Relaxed point defects in Ga4SnSb2Te (I-42m)

Each is one defect in a periodic cell, named by the atoms that it adds and removes. Nearby atoms may have rearranged, and its site needn't be the most stable one. Unless it was free, the lattice is the bulk crystal's, which may come from another functional.

One Te vacancy (Ga32Sb16Sn8Te7), relaxed in r2SCAN+rVV10:
63
Lattice="-12.2619 0 0 0 -12.2619 0 18.3929 18.3929 12.3203" pbc="T T T"
Te -9.19 -9.19 0.004
Sn 0 -6.131 0
Te -3.072 -3.072 0.004
Sn -6.131 0 0
Sn 0 0 0.019
Ga -7.595 -7.595 1.559
Ga -1.467 -7.638 1.578
Ga -4.666 -4.666 1.559
Ga 1.467 -4.624 1.578
Ga -7.638 -1.467 1.578
Ga -1.485 -1.485 1.569
Ga -4.624 1.467 1.578
Ga 1.485 1.485 1.569
Sb -3.055 -6.132 3.081
Sb 3.055 -6.13 3.081
Sb -6.132 -3.055 3.081
Sb 0.01 -3.013 3.128
Sb -3.013 0.01 3.128
Sb 3.013 -0.01 3.128
Sb -0.01 3.013 3.128
Sb -6.13 3.055 3.081
Ga -1.584 -4.531 4.598
Ga 4.503 -4.503 4.594
Ga -4.531 -1.584 4.598
Ga 4.531 1.584 4.598
Ga -4.503 4.503 4.594
Ga 1.584 4.531 4.598
Ga 1.392 -1.392 4.771
Ga -1.392 1.392 4.771
Sn -2.993 -2.993 6.163
Sn 2.993 -2.993 6.157
Te 6.131 0 6.16
Sn -2.993 2.993 6.157
Sn 2.993 2.993 6.163
Te 0 6.131 6.16
Te 6.131 6.131 6.16
Ga 1.392 1.392 7.549
Ga 10.87 10.87 7.549
Ga 7.731 1.584 7.722
Ga 4.503 4.503 7.726
Ga 10.678 4.531 7.722
Ga 1.584 7.731 7.722
Ga 7.759 7.759 7.726
Ga 4.531 10.678 7.722
Sb 12.272 3.013 9.193
Sb 6.13 3.055 9.239
Sb 3.055 6.13 9.239
Sb 9.207 6.132 9.239
Sb 6.132 9.207 9.239
Sb 12.252 9.249 9.193
Sb 3.013 12.272 9.193
Sb 9.249 12.252 9.193
Ga 13.729 4.624 10.742
Ga 10.795 7.638 10.742
Ga 7.638 10.795 10.742
Ga 4.624 13.729 10.742
Ga 7.595 4.666 10.761
Ga 4.666 7.595 10.761
Ga 13.747 10.777 10.751
Ga 10.777 13.747 10.751
Te 15.334 9.19 12.317
Sn 12.262 12.262 12.301
Te 9.19 15.334 12.317
